Relaxed point defects in HgCdSe2 (P-4m2)

Each is one defect in a periodic cell, named by the atoms that it adds and removes. Nearby atoms may have rearranged, and its site needn't be the most stable one. Unless it was free, the lattice is the bulk crystal's, which may come from another functional.

One interstitial Ga atom (Cd12GaHg12Se24, charge +3), relaxed in HSE06:
49
Lattice="-4.3355 -8.671 -6.1054 4.3355 -8.671 6.1054 -8.671 4.3355 6.1054" pbc="T T T"
Ga -4.314 -8.665 -3.096
Cd -6.624 -6.364 -3.055
Se -6.304 -8.669 -1.668
Se -2.321 -8.655 -1.689
Se -2.181 -13.069 -1.588
Se -6.504 -4.296 -1.52
Se -2.198 -4.263 -1.506
Hg -8.638 -4.266 0.035
Hg -4.387 -4.343 0.024
Hg -4.303 -8.676 0.262
Se -4.306 -10.904 1.545
Se -8.55 -6.487 1.517
Se 0.03 -6.444 1.535
Se -4.351 -2.172 1.523
Se -0.014 -15.343 1.607
Se -0.027 -10.92 1.556
Se -4.3 -6.462 1.577
Se -8.614 -2.139 1.572
Se 0.032 -1.985 1.605
Cd -6.475 -10.839 3.029
Cd -10.676 -6.615 3.007
Cd -2.258 -2.297 3.023
Cd -10.754 -1.983 3.015
Cd -2.193 -10.818 3.087
Cd -6.441 -6.59 3.094
Cd -2.139 -6.515 3.055
Cd -6.458 -2.15 3.071
Se -2.137 -8.659 4.541
Se 2.072 -8.674 4.479
Se -6.546 -4.355 4.512
Se -2.134 -4.37 4.55
Se -6.387 0.07 4.503
Se -6.419 -12.981 4.558
Se -6.384 -8.731 4.589
Hg -8.6 -0.317 5.746
Hg -8.631 -8.382 5.764
Hg -4.351 -4.444 5.944
Hg -0.02 -8.686 6.123
Hg 0 -4.358 6.092
Hg -4.2 -8.645 6.172
Hg -8.322 -4.36 6.409
Hg -4.566 -0.05 6.379
Se -4.326 -6.473 7.64
Se -0.012 -6.507 7.606
Se -4.259 -2.283 7.587
Cd -6.479 -6.516 9.107
Cd -2.157 -6.4 9.098
Cd -6.406 -2.192 9.081
Hg -4.368 -4.348 11.83

One interstitial Ga atom (Cd12GaHg12Se24, charge +2, atomic moments summing to 0.7 μB), loosely relaxed in HSE06:
49
Lattice="-4.3355 -8.671 -6.1054 4.3355 -8.671 6.1054 -8.671 4.3355 6.1054" pbc="T T T"
Cd -6.624 -6.394 -3.051
Ga -4.302 -8.674 -3.043
Se -2.14 -13.071 -1.551
Se -6.39 -8.669 -1.59
Se -2.244 -8.672 -1.575
Se -6.546 -4.311 -1.515
Se -2.169 -4.265 -1.492
Hg -4.378 -4.314 -0.039
Hg -8.667 -4.299 0.096
Hg -4.332 -8.674 0.338
Se -4.332 -10.935 1.539
Se -0.066 -10.894 1.538
Se -8.593 -6.525 1.514
Se -0.02 -6.431 1.532
Se -4.363 -2.172 1.536
Se -0.002 -15.266 1.609
Se -4.328 -6.431 1.58
Se -8.651 -2.129 1.561
Se 0.036 -2.076 1.602
Cd -6.504 -10.863 3.031
Cd 2.117 -10.847 3.017
Cd -2.254 -2.28 3.039
Cd -2.203 -10.83 3.083
Cd -10.671 -6.614 3.066
Cd -6.489 -6.559 3.093
Cd -2.155 -6.498 3.073
Cd -6.498 -2.141 3.07
Cd -10.737 -2.025 3.098
Se -2.168 -8.663 4.55
Se 2.063 -8.665 4.515
Se -6.577 -4.34 4.517
Se -6.435 0.058 4.509
Se -6.435 -13.007 4.565
Se -6.454 -8.727 4.554
Se -2.212 -4.355 4.581
Hg -8.615 -8.643 6.033
Hg -4.44 -4.412 6.035
Hg -0.006 -4.366 5.993
Hg -8.584 -0.022 6.004
Hg -0.052 -8.672 6.149
Hg -4.292 -8.638 6.116
Hg -4.404 -0.064 6.183
Hg -8.53 -4.327 6.286
Se -0.024 -6.478 7.608
Se -4.306 -2.247 7.614
Se -4.369 -6.496 7.658
Cd -2.18 -6.446 9.098
Cd -6.481 -2.176 9.082
Hg -4.37 -4.344 11.861

One interstitial Ga atom (Cd12GaHg12Se24, charge +1), relaxed in HSE06:
49
Lattice="-4.3355 -8.671 -6.1054 4.3355 -8.671 6.1054 -8.671 4.3355 6.1054" pbc="T T T"
Cd -6.498 -6.566 -3.059
Cd -2.17 -10.999 -2.923
Cd -2.204 -6.371 -2.905
Se -6.326 -4.345 -1.612
Se -6.493 -8.677 -1.501
Se -2.21 -8.688 -1.515
Se -2.17 -4.248 -1.458
Se -2.196 -13.102 -1.45
Hg -8.407 -4.253 -0.162
Hg 0.013 -13.019 0.034
Hg -0.024 -8.675 -0.005
Hg -4.346 -8.704 0.068
Hg -4.292 -4.34 0.149
Ga -10.814 -4.344 1.421
Se 0.004 -15.214 1.533
Se -0.017 -10.842 1.526
Se -8.699 -6.482 1.51
Se -8.705 -2.127 1.536
Se -4.352 -10.866 1.585
Se -4.355 -6.528 1.591
Se -0.039 -6.53 1.561
Se -4.342 -2.153 1.604
Se 0 -2.204 1.553
Cd -2.162 -10.804 3.041
Cd -6.531 -10.814 3.059
Cd -6.551 -6.489 3.059
Cd -2.185 -6.498 3.092
Cd -6.538 -2.165 3.07
Cd -2.156 -2.158 3.094
Se 1.995 -8.672 4.51
Se -6.498 -12.984 4.598
Se -6.534 -8.655 4.567
Se -2.205 -8.674 4.583
Se -6.535 -4.328 4.569
Se -2.191 -4.332 4.584
Se -6.512 0.004 4.57
Hg 4.085 -8.751 5.966
Hg -4.378 -8.602 6.102
Hg -0.071 -4.355 6.149
Hg -4.371 -4.322 6.096
Hg -8.633 -0.066 6.129
Hg -4.343 -0.013 6.1
Hg -0.115 -8.674 6.184
Se -4.339 -6.471 7.666
Se -0.013 -6.507 7.694
Se -4.348 -2.162 7.651
Cd -6.526 -6.514 9.118
Cd -6.518 -2.154 9.12
Cd -2.182 -6.497 9.184
